Relaxed structures from a DFT study of an adlayer of N(CH3)3 on Cu(111)

They can include metastable forms and reference structures, such as a clean host or a free molecule. Learned potentials proposed many of the starting structures, and made any amorphous part.

A slab (C3Cu64H9N), relaxed in rev-vdW-DF2 with the first 32 atoms held:
77
Lattice="10.2041 0 0 -5.102 8.837 0 0 0 25" pbc="T T F"
Cu 1.276 0.736 6
Cu 3.826 0.736 6
Cu 6.378 0.736 6
Cu 8.929 0.736 6
Cu 0 2.946 6
Cu 2.551 2.946 6
Cu 5.102 2.946 6
Cu 7.653 2.946 6
Cu -1.276 5.155 6
Cu 1.275 5.155 6
Cu 3.826 5.155 6
Cu 6.378 5.155 6
Cu -2.551 7.364 6
Cu 0 7.364 6
Cu 2.551 7.364 6
Cu 5.102 7.364 6
Cu 0 0 8.083
Cu 2.551 0 8.083
Cu 5.102 0 8.083
Cu 7.653 0 8.083
Cu -1.276 2.209 8.083
Cu 1.275 2.209 8.083
Cu 3.826 2.209 8.083
Cu 6.378 2.209 8.083
Cu -2.551 4.418 8.083
Cu 0 4.418 8.083
Cu 2.551 4.418 8.083
Cu 5.102 4.418 8.083
Cu -3.827 6.628 8.083
Cu -1.276 6.628 8.083
Cu 1.276 6.628 8.083
Cu 3.826 6.628 8.083
Cu -0.032 1.49 10.141
Cu 2.516 1.491 10.14
Cu 5.068 1.492 10.148
Cu -1.311 3.7 10.139
Cu 3.795 3.7 10.138
Cu 6.344 3.702 10.148
Cu -2.585 5.913 10.139
Cu 5.068 5.913 10.139
Cu -3.86 8.12 10.143
Cu -1.311 8.118 10.139
Cu 1.241 8.122 10.139
Cu 3.795 8.119 10.141
Cu 7.619 1.492 10.15
Cu 1.24 3.726 10.185
Cu -0.013 5.899 10.186
Cu 2.495 5.899 10.185
Cu 1.235 0.757 12.203
Cu 3.784 0.759 12.212
Cu 6.335 0.765 12.214
Cu 8.889 0.759 12.213
Cu -0.057 2.954 12.18
Cu 2.528 2.954 12.178
Cu 5.065 2.967 12.212
Cu 7.607 2.967 12.214
Cu -1.34 5.17 12.179
Cu 3.808 5.172 12.181
Cu 6.336 5.18 12.212
Cu -2.594 7.389 12.201
Cu -0.047 7.411 12.182
Cu 2.514 7.41 12.178
Cu 5.064 7.388 12.203
Cu 1.235 5.177 12.444
N 1.229 5.178 14.68
H 0.575 3.169 14.83
H 2.348 3.386 14.824
H -0.883 5.104 14.816
H 3.295 5.615 14.838
H -0.184 6.748 14.829
H 2.221 7.043 14.82
C 1.399 3.803 15.19
C -0.048 5.717 15.187
C 2.333 6.013 15.191
H 1.403 3.8 16.298
H -0.058 5.712 16.295
H 2.328 6.024 16.3

A slab (C3Cu64H9N), relaxed in rev-vdW-DF2 with the first 32 atoms held:
77
Lattice="10.2041 0 0 -5.102 8.837 0 0 0 25" pbc="T T F"
Cu 1.276 0.736 6
Cu 3.826 0.736 6
Cu 6.378 0.736 6
Cu 8.929 0.736 6
Cu 0 2.946 6
Cu 2.551 2.946 6
Cu 5.102 2.946 6
Cu 7.653 2.946 6
Cu -1.276 5.155 6
Cu 1.275 5.155 6
Cu 3.826 5.155 6
Cu 6.378 5.155 6
Cu -2.551 7.364 6
Cu 0 7.364 6
Cu 2.551 7.364 6
Cu 5.102 7.364 6
Cu 0 0 8.083
Cu 2.551 0 8.083
Cu 5.102 0 8.083
Cu 7.653 0 8.083
Cu -1.276 2.209 8.083
Cu 1.275 2.209 8.083
Cu 3.826 2.209 8.083
Cu 6.378 2.209 8.083
Cu -2.551 4.418 8.083
Cu 0 4.418 8.083
Cu 2.551 4.418 8.083
Cu 5.102 4.418 8.083
Cu -3.827 6.628 8.083
Cu -1.276 6.628 8.083
Cu 1.276 6.628 8.083
Cu 3.826 6.628 8.083
Cu -0.034 1.492 10.143
Cu 2.515 1.491 10.139
Cu 5.069 1.494 10.139
Cu 7.622 1.491 10.141
Cu -1.307 3.7 10.141
Cu 1.24 3.7 10.139
Cu 3.793 3.701 10.148
Cu -2.586 5.91 10.139
Cu 2.519 5.909 10.138
Cu 5.068 5.911 10.148
Cu -3.86 8.123 10.139
Cu 3.793 8.122 10.139
Cu 6.344 3.702 10.15
Cu -0.035 5.935 10.185
Cu -1.289 8.108 10.186
Cu 1.22 8.109 10.185
Cu 1.233 0.761 12.201
Cu 3.781 0.784 12.179
Cu 6.342 0.782 12.18
Cu 8.891 0.76 12.203
Cu -0.04 2.966 12.203
Cu 2.509 2.969 12.212
Cu 5.061 2.974 12.214
Cu 7.613 2.968 12.213
Cu -1.334 5.164 12.178
Cu 1.252 5.162 12.181
Cu 3.79 5.176 12.212
Cu 6.332 5.177 12.214
Cu -2.615 7.381 12.181
Cu 2.533 7.38 12.178
Cu 5.062 7.389 12.212
Cu -0.039 7.387 12.443
N -0.043 7.388 14.678
H 6.44 0.15 14.829
H 4.029 0.396 14.817
H 0.653 5.394 14.833
H -1.125 5.574 14.818
H 2.07 7.358 14.823
H -2.118 7.784 14.828
C -0.186 6.011 15.188
C 1.221 7.955 15.189
C -1.165 8.201 15.186
H -0.196 6.008 16.297
H 1.226 7.952 16.297
H -1.166 8.21 16.295

A slab (C6Cu64H18N2), relaxed in rev-vdW-DF2 with the first 32 atoms held:
90
Lattice="10.2041 0 0 -5.102 8.837 0 0 0 25" pbc="T T F"
Cu 1.276 0.736 6
Cu 3.826 0.736 6
Cu 6.378 0.736 6
Cu 8.929 0.736 6
Cu 0 2.946 6
Cu 2.551 2.946 6
Cu 5.102 2.946 6
Cu 7.653 2.946 6
Cu -1.276 5.155 6
Cu 1.275 5.155 6
Cu 3.826 5.155 6
Cu 6.378 5.155 6
Cu -2.551 7.364 6
Cu 0 7.364 6
Cu 2.551 7.364 6
Cu 5.102 7.364 6
Cu 0 0 8.083
Cu 2.551 0 8.083
Cu 5.102 0 8.083
Cu 7.653 0 8.083
Cu -1.276 2.209 8.083
Cu 1.275 2.209 8.083
Cu 3.826 2.209 8.083
Cu 6.378 2.209 8.083
Cu -2.551 4.418 8.083
Cu 0 4.418 8.083
Cu 2.551 4.418 8.083
Cu 5.102 4.418 8.083
Cu -3.827 6.628 8.083
Cu -1.276 6.628 8.083
Cu 1.276 6.628 8.083
Cu 3.826 6.628 8.083
Cu -0.04 1.49 10.131
Cu 5.071 1.499 10.141
Cu 7.613 1.494 10.136
Cu -1.316 3.704 10.122
Cu -0.031 5.915 10.127
Cu 2.523 5.912 10.139
Cu -3.864 8.114 10.124
Cu -1.304 8.125 10.129
Cu 1.244 8.124 10.143
Cu 3.788 8.115 10.138
Cu 2.515 1.514 10.176
Cu 1.256 3.692 10.175
Cu 3.766 3.69 10.185
Cu 6.335 3.727 10.18
Cu -2.604 5.902 10.169
Cu 5.085 5.894 10.182
Cu 1.212 0.737 12.16
Cu 3.796 0.758 12.191
Cu 6.333 0.763 12.211
Cu 8.87 0.754 12.198
Cu -0.077 2.965 12.161
Cu 5.053 2.972 12.198
Cu 7.612 2.96 12.181
Cu -1.287 5.176 12.16
Cu 1.232 5.197 12.182
Cu 3.776 5.174 12.197
Cu -2.583 7.418 12.157
Cu -0.037 7.394 12.197
Cu 2.507 7.389 12.21
Cu 5.049 7.398 12.187
Cu 2.462 2.95 12.425
Cu 6.371 5.2 12.423
H 0.082 2.154 14.742
H 1.276 0.833 14.761
N 2.102 2.778 14.788
N 6.664 5.37 14.765
H -1.516 5.983 14.761
H -2.703 7.311 14.758
H 7.966 3.719 14.892
H 0.79 4.422 14.884
H 5.157 6.837 14.931
H 3.619 1.324 14.972
H 6.242 3.306 14.962
H 2.51 4.843 14.998
H 4.582 5.158 14.984
H 4.176 3.009 15.062
C 1.045 1.831 15.166
C -2.484 6.311 15.166
C 6.992 4.037 15.291
C 1.756 4.108 15.306
C 5.383 5.831 15.313
C 3.374 2.323 15.361
H 0.954 1.763 16.271
H -2.416 6.376 16.273
H 7.035 4.049 16.401
H 1.683 4.096 16.415
H 5.409 5.857 16.424
H 3.321 2.283 16.471

A slab (C6Cu64H18N2), relaxed in rev-vdW-DF2 with the first 32 atoms held:
90
Lattice="10.2041 0 0 -5.102 8.837 0 0 0 25" pbc="T T F"
Cu 1.276 0.736 6
Cu 3.826 0.736 6
Cu 6.378 0.736 6
Cu 8.929 0.736 6
Cu 0 2.946 6
Cu 2.551 2.946 6
Cu 5.102 2.946 6
Cu 7.653 2.946 6
Cu -1.276 5.155 6
Cu 1.275 5.155 6
Cu 3.826 5.155 6
Cu 6.378 5.155 6
Cu -2.551 7.364 6
Cu 0 7.364 6
Cu 2.551 7.364 6
Cu 5.102 7.364 6
Cu 0 0 8.083
Cu 2.551 0 8.083
Cu 5.102 0 8.083
Cu 7.653 0 8.083
Cu -1.276 2.209 8.083
Cu 1.275 2.209 8.083
Cu 3.826 2.209 8.083
Cu 6.378 2.209 8.083
Cu -2.551 4.418 8.083
Cu 0 4.418 8.083
Cu 2.551 4.418 8.083
Cu 5.102 4.418 8.083
Cu -3.827 6.628 8.083
Cu -1.276 6.628 8.083
Cu 1.276 6.628 8.083
Cu 3.826 6.628 8.083
Cu -0.04 1.489 10.131
Cu 5.072 1.499 10.14
Cu 7.614 1.494 10.137
Cu -1.316 3.703 10.123
Cu -0.029 5.913 10.128
Cu 2.523 5.911 10.14
Cu -3.863 8.114 10.124
Cu -1.303 8.122 10.128
Cu 1.245 8.123 10.143
Cu 3.788 8.115 10.137
Cu 2.515 1.512 10.175
Cu 1.258 3.692 10.177
Cu 3.767 3.689 10.185
Cu 6.336 3.727 10.181
Cu -2.603 5.902 10.169
Cu 5.085 5.894 10.182
Cu 1.212 0.736 12.162
Cu 3.799 0.753 12.184
Cu 6.336 0.762 12.211
Cu 8.871 0.754 12.199
Cu -0.074 2.965 12.16
Cu 5.054 2.97 12.197
Cu 7.612 2.961 12.186
Cu -1.287 5.174 12.157
Cu 1.235 5.192 12.19
Cu 3.779 5.173 12.198
Cu -2.58 7.418 12.159
Cu -0.035 7.391 12.197
Cu 2.507 7.387 12.21
Cu 5.05 7.399 12.182
Cu 2.468 2.942 12.428
Cu 6.37 5.204 12.424
H 0.579 1.299 14.75
N 2.146 2.719 14.788
H 0.052 3 14.768
H -1.446 5.188 14.767
N 6.655 5.398 14.766
H -2.03 6.87 14.756
H 2.893 0.752 14.88
H 7.207 3.37 14.948
H 5.848 7.34 14.88
H 4.133 2.019 14.989
H 5.459 3.679 14.995
H 1.67 4.765 14.975
H 4.646 6.036 14.951
H 3.403 4.384 15.058
C 0.793 2.292 15.171
C -2.215 5.867 15.168
C 3.117 1.743 15.302
C 6.435 4.058 15.324
C 5.648 6.336 15.283
C 2.406 4.044 15.361
H 0.694 2.251 16.277
H -2.128 5.904 16.275
H 3.075 1.687 16.41
H 6.468 4.078 16.434
H 5.675 6.375 16.392
H 2.348 4.018 16.471

A slab (C6Cu64H18N2), relaxed in rev-vdW-DF2 with the first 32 atoms held:
90
Lattice="10.2041 0 0 -5.102 8.837 0 0 0 25" pbc="T T F"
Cu 1.276 0.736 6
Cu 3.826 0.736 6
Cu 6.378 0.736 6
Cu 8.929 0.736 6
Cu 0 2.946 6
Cu 2.551 2.946 6
Cu 5.102 2.946 6
Cu 7.653 2.946 6
Cu -1.276 5.155 6
Cu 1.275 5.155 6
Cu 3.826 5.155 6
Cu 6.378 5.155 6
Cu -2.551 7.364 6
Cu 0 7.364 6
Cu 2.551 7.364 6
Cu 5.102 7.364 6
Cu 0 0 8.083
Cu 2.551 0 8.083
Cu 5.102 0 8.083
Cu 7.653 0 8.083
Cu -1.276 2.209 8.083
Cu 1.275 2.209 8.083
Cu 3.826 2.209 8.083
Cu 6.378 2.209 8.083
Cu -2.551 4.418 8.083
Cu 0 4.418 8.083
Cu 2.551 4.418 8.083
Cu 5.102 4.418 8.083
Cu -3.827 6.628 8.083
Cu -1.276 6.628 8.083
Cu 1.276 6.628 8.083
Cu 3.826 6.628 8.083
Cu -0.03 1.492 10.136
Cu 2.513 1.499 10.14
Cu 7.623 1.49 10.132
Cu -1.305 3.703 10.123
Cu -2.589 5.916 10.127
Cu 5.059 5.912 10.139
Cu -3.867 8.124 10.144
Cu -1.316 8.123 10.129
Cu 1.244 8.115 10.124
Cu 3.794 8.116 10.137
Cu 5.066 1.513 10.175
Cu 1.246 3.727 10.178
Cu 3.815 3.689 10.185
Cu 6.326 3.693 10.173
Cu -0.019 5.902 10.171
Cu 2.496 5.895 10.179
Cu 6.353 0.737 12.16
Cu 1.233 0.762 12.213
Cu 3.77 0.758 12.188
Cu 8.899 0.752 12.2
Cu -0.047 2.958 12.179
Cu 2.512 2.97 12.198
Cu 7.642 2.965 12.162
Cu -1.352 5.174 12.159
Cu 3.786 5.177 12.198
Cu 6.333 5.196 12.18
Cu -2.602 7.395 12.196
Cu -0.053 7.42 12.157
Cu 2.515 7.395 12.184
Cu 5.057 7.389 12.213
Cu 5.102 2.951 12.419
Cu 1.194 5.197 12.419
H 7.452 2.135 14.746
H -1.166 5.927 14.736
H -0.009 7.281 14.748
H 6.241 0.829 14.762
N 5.44 2.784 14.784
N 0.871 5.36 14.767
H -0.4 3.684 14.886
H 6.77 4.415 14.882
H 2.342 6.861 14.943
H 3.903 1.352 14.963
H 3.371 3.045 15.047
H 1.331 3.304 14.97
H 5.053 4.854 14.989
H 2.956 5.196 15.015
C 6.484 1.824 15.166
C -0.21 6.278 15.153
C 0.565 4.021 15.292
C 5.799 4.112 15.302
C 2.135 5.851 15.329
C 4.16 2.348 15.352
H 6.571 1.756 16.272
H -0.295 6.342 16.259
H 0.512 4.033 16.402
H 5.867 4.101 16.41
H 2.092 5.883 16.439
H 4.207 2.309 16.462

A slab (C6Cu64H18N2), relaxed in rev-vdW-DF2 with the first 32 atoms held:
90
Lattice="10.2041 0 0 -5.102 8.837 0 0 0 25" pbc="T T F"
Cu 1.276 0.736 6
Cu 3.826 0.736 6
Cu 6.378 0.736 6
Cu 8.929 0.736 6
Cu 0 2.946 6
Cu 2.551 2.946 6
Cu 5.102 2.946 6
Cu 7.653 2.946 6
Cu -1.276 5.155 6
Cu 1.275 5.155 6
Cu 3.826 5.155 6
Cu 6.378 5.155 6
Cu -2.551 7.364 6
Cu 0 7.364 6
Cu 2.551 7.364 6
Cu 5.102 7.364 6
Cu 0 0 8.083
Cu 2.551 0 8.083
Cu 5.102 0 8.083
Cu 7.653 0 8.083
Cu -1.276 2.209 8.083
Cu 1.275 2.209 8.083
Cu 3.826 2.209 8.083
Cu 6.378 2.209 8.083
Cu -2.551 4.418 8.083
Cu 0 4.418 8.083
Cu 2.551 4.418 8.083
Cu 5.102 4.418 8.083
Cu -3.827 6.628 8.083
Cu -1.276 6.628 8.083
Cu 1.276 6.628 8.083
Cu 3.826 6.628 8.083
Cu 2.513 1.485 10.141
Cu 5.067 1.486 10.143
Cu 7.622 1.485 10.14
Cu 3.792 3.693 10.128
Cu 6.342 3.695 10.126
Cu -2.589 5.914 10.123
Cu -0.034 5.916 10.131
Cu 2.52 5.915 10.125
Cu -1.313 8.123 10.136
Cu 1.244 8.124 10.139
Cu -0.036 1.519 10.186
Cu -1.293 3.692 10.175
Cu 1.222 3.691 10.176
Cu 5.067 5.929 10.169
Cu -3.886 8.113 10.179
Cu 3.816 8.111 10.182
Cu 1.23 0.759 12.197
Cu 3.783 0.758 12.211
Cu 6.335 0.758 12.21
Cu 8.888 0.764 12.198
Cu 2.519 2.958 12.189
Cu 5.059 2.959 12.196
Cu 7.596 2.959 12.181
Cu -1.329 5.209 12.163
Cu 1.243 5.206 12.161
Cu 3.764 5.152 12.156
Cu 6.355 5.151 12.159
Cu -2.582 7.389 12.182
Cu -0.043 7.402 12.2
Cu 2.497 7.389 12.189
Cu -0.047 3.014 12.427
Cu 5.062 7.341 12.422
H 5.584 4.912 14.748
N -0.065 3.371 14.778
H 1.24 5.032 14.77
H 3.836 5.248 14.752
H -0.493 5.442 14.762
N 5.071 6.963 14.777
H -2.14 3.724 14.882
H -3.049 6.686 14.899
H 3.038 7.498 14.949
H 9.283 0.019 15.02
H 0.73 1.44 15.021
H 8.529 2.013 14.974
H 1.94 2.741 14.956
H -3.574 8.379 14.985
C 0.256 4.75 15.174
C 4.806 5.57 15.162
C 0.945 2.467 15.339
C -1.397 3.025 15.295
C -3.82 7.358 15.305
C 4.017 7.819 15.336
H 0.274 4.846 16.281
H 4.788 5.464 16.268
H 0.953 2.514 16.449
H -1.419 3.081 16.404
H -3.805 7.304 16.415
H 4.008 7.769 16.446

A slab (C9Cu64H27N3), relaxed in rev-vdW-DF2 with the first 32 atoms held:
103
Lattice="10.2041 0 0 -5.102 8.837 0 0 0 25" pbc="T T F"
Cu 1.276 0.736 6
Cu 3.826 0.736 6
Cu 6.378 0.736 6
Cu 8.929 0.736 6
Cu 0 2.946 6
Cu 2.551 2.946 6
Cu 5.102 2.946 6
Cu 7.653 2.946 6
Cu -1.276 5.155 6
Cu 1.275 5.155 6
Cu 3.826 5.155 6
Cu 6.378 5.155 6
Cu -2.551 7.364 6
Cu 0 7.364 6
Cu 2.551 7.364 6
Cu 5.102 7.364 6
Cu 0 0 8.083
Cu 2.551 0 8.083
Cu 5.102 0 8.083
Cu 7.653 0 8.083
Cu -1.276 2.209 8.083
Cu 1.275 2.209 8.083
Cu 3.826 2.209 8.083
Cu 6.378 2.209 8.083
Cu -2.551 4.418 8.083
Cu 0 4.418 8.083
Cu 2.551 4.418 8.083
Cu 5.102 4.418 8.083
Cu -3.827 6.628 8.083
Cu -1.276 6.628 8.083
Cu 1.276 6.628 8.083
Cu 3.826 6.628 8.083
Cu -0.033 1.493 10.142
Cu 2.514 1.495 10.141
Cu 7.617 1.493 10.132
Cu -1.309 3.703 10.132
Cu 1.243 3.712 10.149
Cu -2.586 5.91 10.134
Cu 5.063 5.914 10.148
Cu -3.865 8.12 10.149
Cu -1.31 8.118 10.132
Cu 1.241 8.117 10.132
Cu 3.793 8.116 10.146
Cu 5.065 1.515 10.176
Cu 3.812 3.691 10.187
Cu 6.321 3.692 10.178
Cu -0.03 5.907 10.153
Cu 2.508 5.903 10.152
Cu 3.77 0.744 12.176
Cu 6.348 0.738 12.171
Cu 1.229 0.76 12.206
Cu 8.884 0.762 12.186
Cu -0.043 2.972 12.196
Cu 2.49 2.971 12.194
Cu 7.632 2.969 12.172
Cu -1.327 5.177 12.19
Cu 3.774 5.193 12.198
Cu 6.338 5.195 12.183
Cu -2.59 7.384 12.197
Cu -0.046 7.395 12.189
Cu 2.506 7.386 12.201
Cu 5.059 7.398 12.227
Cu 1.221 5.183 12.265
Cu 5.07 2.956 12.418
N 5.147 2.863 14.723
H 3.993 1.104 14.822
H 6.399 1.168 14.798
H 7.25 2.735 14.808
H 3.061 2.623 14.859
H 4.208 4.738 14.868
H 5.99 4.787 14.861
H -1.788 5.415 14.894
H -0.622 7.505 14.876
H -0.766 1.663 15.079
H 1.007 1.716 15.132
C 3.976 2.13 15.219
C 6.37 2.196 15.19
C 5.115 4.237 15.237
H 3.19 8.427 15.164
N -4.933 8.631 15.198
N 0.245 5.656 15.339
H 4.091 6.903 15.294
H 1.101 7.57 15.316
H -2.845 8.497 15.306
H -0.935 3.925 15.366
H -3.703 6.943 15.39
C 0.122 1.205 15.54
C -1.028 5 15.576
C 0.142 7.089 15.553
C 4.065 7.949 15.63
C -3.734 7.993 15.714
H 1.387 3.997 15.919
H 2.26 5.553 15.904
C 1.303 5.07 16.144
H 3.967 2.096 16.33
H 6.407 2.169 16.3
H 5.119 4.249 16.348
H 0.084 1.372 16.643
H -1.382 5.13 16.628
H -0.136 7.341 16.605
H 3.938 7.969 16.739
H -3.683 8.024 16.828
H 1.116 5.185 17.238

A slab (C9Cu64H27N3), relaxed in rev-vdW-DF2 with the first 32 atoms held:
103
Lattice="10.2041 0 0 -5.102 8.837 0 0 0 25" pbc="T T F"
Cu 1.276 0.736 6
Cu 3.826 0.736 6
Cu 6.378 0.736 6
Cu 8.929 0.736 6
Cu 0 2.946 6
Cu 2.551 2.946 6
Cu 5.102 2.946 6
Cu 7.653 2.946 6
Cu -1.276 5.155 6
Cu 1.275 5.155 6
Cu 3.826 5.155 6
Cu 6.378 5.155 6
Cu -2.551 7.364 6
Cu 0 7.364 6
Cu 2.551 7.364 6
Cu 5.102 7.364 6
Cu 0 0 8.083
Cu 2.551 0 8.083
Cu 5.102 0 8.083
Cu 7.653 0 8.083
Cu -1.276 2.209 8.083
Cu 1.275 2.209 8.083
Cu 3.826 2.209 8.083
Cu 6.378 2.209 8.083
Cu -2.551 4.418 8.083
Cu 0 4.418 8.083
Cu 2.551 4.418 8.083
Cu 5.102 4.418 8.083
Cu -3.827 6.628 8.083
Cu -1.276 6.628 8.083
Cu 1.276 6.628 8.083
Cu 3.826 6.628 8.083
Cu -0.035 1.493 10.139
Cu 2.514 1.494 10.137
Cu 7.615 1.492 10.132
Cu -1.313 3.703 10.133
Cu 1.24 3.711 10.146
Cu -2.588 5.907 10.136
Cu 2.508 5.904 10.149
Cu -3.867 8.117 10.15
Cu -1.311 8.116 10.132
Cu 1.239 8.116 10.132
Cu 3.793 8.115 10.149
Cu 5.064 1.513 10.175
Cu 3.81 3.691 10.185
Cu 6.318 3.692 10.179
Cu -0.033 5.907 10.153
Cu 5.062 5.916 10.152
Cu 3.766 0.739 12.173
Cu 6.344 0.736 12.173
Cu 1.229 0.762 12.194
Cu 8.88 0.762 12.185
Cu -0.048 2.972 12.194
Cu 2.485 2.97 12.189
Cu 7.624 2.968 12.177
Cu -1.329 5.176 12.196
Cu 3.772 5.193 12.197
Cu 6.334 5.192 12.189
Cu -2.593 7.381 12.199
Cu -0.048 7.391 12.193
Cu 2.501 7.384 12.201
Cu 5.056 7.402 12.242
Cu 1.22 5.181 12.254
Cu 5.058 2.95 12.413
N 5.08 2.826 14.727
H 3.93 1.062 14.808
H 6.335 1.133 14.81
H 2.991 2.578 14.842
H 7.181 2.703 14.83
H 4.127 4.694 14.869
H 5.908 4.755 14.873
H -1.868 5.341 14.933
H -0.7 7.437 14.93
H -0.868 1.592 15.015
H 0.904 1.649 15.042
C 3.905 2.087 15.208
C 6.3 2.161 15.204
C 5.035 4.198 15.244
H 3.091 8.354 15.162
N 5.172 8.563 15.17
H 3.997 6.837 15.344
H -2.943 8.432 15.252
H -1.024 3.856 15.434
N 0.154 5.59 15.423
H -3.799 6.883 15.408
H 1.009 7.505 15.427
C 0.027 1.146 15.475
C -1.123 4.931 15.635
C 0.043 7.022 15.632
C 3.971 7.895 15.639
C -3.826 7.944 15.692
H 1.292 3.934 16.023
H 2.158 5.494 16.026
C 1.198 5.006 16.247
H 3.885 2.049 16.318
H 6.329 2.131 16.314
H 5.033 4.209 16.355
H 0.003 1.339 16.575
H -1.503 5.066 16.677
H -0.27 7.277 16.674
H 3.853 7.958 16.748
H -3.759 8.018 16.804
H 0.992 5.119 17.338

A slab (C9Cu64H27N3), relaxed in rev-vdW-DF2 with the first 32 atoms held:
103
Lattice="10.2041 0 0 -5.102 8.837 0 0 0 25" pbc="T T F"
Cu 1.276 0.736 6
Cu 3.826 0.736 6
Cu 6.378 0.736 6
Cu 8.929 0.736 6
Cu 0 2.946 6
Cu 2.551 2.946 6
Cu 5.102 2.946 6
Cu 7.653 2.946 6
Cu -1.276 5.155 6
Cu 1.275 5.155 6
Cu 3.826 5.155 6
Cu 6.378 5.155 6
Cu -2.551 7.364 6
Cu 0 7.364 6
Cu 2.551 7.364 6
Cu 5.102 7.364 6
Cu 0 0 8.083
Cu 2.551 0 8.083
Cu 5.102 0 8.083
Cu 7.653 0 8.083
Cu -1.276 2.209 8.083
Cu 1.275 2.209 8.083
Cu 3.826 2.209 8.083
Cu 6.378 2.209 8.083
Cu -2.551 4.418 8.083
Cu 0 4.418 8.083
Cu 2.551 4.418 8.083
Cu 5.102 4.418 8.083
Cu -3.827 6.628 8.083
Cu -1.276 6.628 8.083
Cu 1.276 6.628 8.083
Cu 3.826 6.628 8.083
Cu 2.516 1.489 10.145
Cu 5.067 1.491 10.148
Cu 7.619 1.489 10.144
Cu 3.792 3.703 10.132
Cu 6.344 3.704 10.132
Cu -2.589 5.913 10.132
Cu -0.034 5.912 10.132
Cu 2.521 5.913 10.133
Cu -1.312 8.124 10.143
Cu 1.243 8.124 10.145
Cu -0.036 1.518 10.186
Cu -1.291 3.691 10.179
Cu 1.221 3.692 10.177
Cu 5.067 5.919 10.153
Cu -3.871 8.119 10.151
Cu 3.802 8.118 10.152
Cu 1.239 0.747 12.197
Cu 8.88 0.749 12.196
Cu 3.789 0.759 12.214
Cu 6.329 0.761 12.215
Cu 2.528 2.968 12.181
Cu 5.059 2.978 12.196
Cu 7.591 2.967 12.181
Cu -1.329 5.204 12.172
Cu 1.245 5.203 12.171
Cu 3.78 5.174 12.191
Cu 6.34 5.174 12.188
Cu -2.596 7.391 12.199
Cu -0.044 7.389 12.188
Cu 2.51 7.39 12.201
Cu 5.06 7.378 12.269
Cu -0.042 2.991 12.417
N -0.037 3.119 14.723
H 8.074 2.927 14.848
H 2.06 2.965 14.838
H -0.944 5.021 14.803
H 0.838 5.036 14.799
H 1.185 1.412 14.86
H 8.978 1.391 14.865
H 3.875 4.616 14.928
H 6.269 4.635 14.906
H 2.983 0.122 15.24
H 7.154 0.155 15.225
N 5.067 0.334 15.221
C -1.227 2.428 15.231
C 1.169 2.449 15.226
C -0.048 4.513 15.189
H -1.206 7.439 15.161
H 1.162 7.458 15.15
H -3.054 6.133 15.29
H 2.976 6.097 15.337
N 5.062 6.3 15.305
H 4.164 2.22 15.363
H 5.94 2.235 15.353
C 6.269 5.53 15.549
C 3.874 5.509 15.574
C -1.226 8.441 15.616
C 1.169 8.459 15.607
C 5.059 1.695 15.728
H -4.262 8.138 15.789
H 4.158 8.12 15.815
C 5.06 7.541 16.059
H -1.247 2.43 16.342
H 1.195 2.452 16.336
H -0.046 4.559 16.299
H 3.816 5.181 16.64
H 6.355 5.206 16.614
H -1.31 8.332 16.724
H 1.264 8.349 16.713
H 5.064 1.733 16.843
H 5.078 7.367 17.161

A slab (C9Cu64H27N3), relaxed in rev-vdW-DF2 with the first 32 atoms held:
103
Lattice="10.2041 0 0 -5.102 8.837 0 0 0 25" pbc="T T F"
Cu 1.276 0.736 6
Cu 3.826 0.736 6
Cu 6.378 0.736 6
Cu 8.929 0.736 6
Cu 0 2.946 6
Cu 2.551 2.946 6
Cu 5.102 2.946 6
Cu 7.653 2.946 6
Cu -1.276 5.155 6
Cu 1.275 5.155 6
Cu 3.826 5.155 6
Cu 6.378 5.155 6
Cu -2.551 7.364 6
Cu 0 7.364 6
Cu 2.551 7.364 6
Cu 5.102 7.364 6
Cu 0 0 8.083
Cu 2.551 0 8.083
Cu 5.102 0 8.083
Cu 7.653 0 8.083
Cu -1.276 2.209 8.083
Cu 1.275 2.209 8.083
Cu 3.826 2.209 8.083
Cu 6.378 2.209 8.083
Cu -2.551 4.418 8.083
Cu 0 4.418 8.083
Cu 2.551 4.418 8.083
Cu 5.102 4.418 8.083
Cu -3.827 6.628 8.083
Cu -1.276 6.628 8.083
Cu 1.276 6.628 8.083
Cu 3.826 6.628 8.083
Cu 5.073 1.494 10.125
Cu 1.233 3.701 10.139
Cu 3.787 3.705 10.127
Cu -2.585 5.908 10.124
Cu -0.034 5.908 10.135
Cu 2.51 5.915 10.141
Cu 5.062 5.914 10.126
Cu -1.308 8.119 10.132
Cu 1.245 8.124 10.136
Cu 3.788 8.13 10.138
Cu -0.013 1.48 10.187
Cu 2.497 1.484 10.175
Cu 7.622 1.52 10.18
Cu -1.331 3.687 10.179
Cu 6.359 3.694 10.172
Cu -3.862 8.142 10.174
Cu 3.813 0.759 12.162
Cu 6.332 0.755 12.189
Cu 8.885 0.762 12.2
Cu -0.044 2.971 12.199
Cu 2.504 2.985 12.185
Cu 5.027 2.965 12.159
Cu -1.312 5.191 12.18
Cu 1.229 5.179 12.204
Cu 3.774 5.186 12.188
Cu 6.321 5.213 12.161
Cu -2.575 7.367 12.165
Cu -0.03 7.384 12.195
Cu 2.506 7.394 12.206
Cu 5.043 7.384 12.181
Cu 1.267 0.738 12.426
Cu 7.576 2.998 12.426
H 5.72 4.658 14.728
N 1.546 0.566 14.766
H 3.645 0.815 14.762
H 5.17 2.963 14.752
N 7.268 3.22 14.785
H 2.866 5.716 14.847
H -2.014 7.959 14.752
H 2.058 2.608 14.929
H -2.171 5.178 14.873
H 0.761 6.884 14.907
H 5.878 7.445 14.898
H 6.762 1.181 14.976
H 0.32 2.267 14.994
H -0.938 3.91 15.024
H 4.651 8.726 14.961
H 8.501 1.538 15.071
C 2.889 0.122 15.164
C 5.918 3.664 15.156
C 1.305 1.907 15.316
C -1.961 4.189 15.306
C -4.544 8.45 15.293
C 7.506 1.893 15.365
C 2.77 5.494 15.923
C 0.683 6.667 15.986
H 3.26 4.528 16.123
H -0.383 6.584 16.248
H 2.98 0.088 16.272
H 5.812 3.714 16.261
N 1.366 5.421 16.291
H 1.347 1.897 16.426
H -2.027 4.255 16.415
H -4.515 8.421 16.403
H 7.441 1.923 16.474
H 3.318 6.285 16.492
H 1.111 7.534 16.548
C 1.206 5.058 17.688
H 1.699 4.093 17.883
H 0.137 4.957 17.93
H 1.646 5.815 18.38
